Relaxed structures: AgAlO2

In AgAlO2, every O atom was replaced by S or Se. Each began in the structure of AgAlO2, and the atoms and the lattice relaxed within its symmetry.

AgAlSe2 (R-3m), relaxed in HSE06:
{"group": "R-3m", "cell": {"a": 3.748, "c": 22.989}, "sites": [["Ag", "3a", 0, 0, 0], ["Al", "3b", 0, 0, 0.5], ["Se", "6c", 0, 0, 0.1079]]}

AgAlSe2 (R-3m), relaxed in PBEsol:
{"group": "R-3m", "cell": {"a": 3.717, "c": 22.817}, "sites": [["Ag", "3a", 0, 0, 0], ["Al", "3b", 0, 0, 0.5], ["Se", "6c", 0, 0, 0.1071]]}
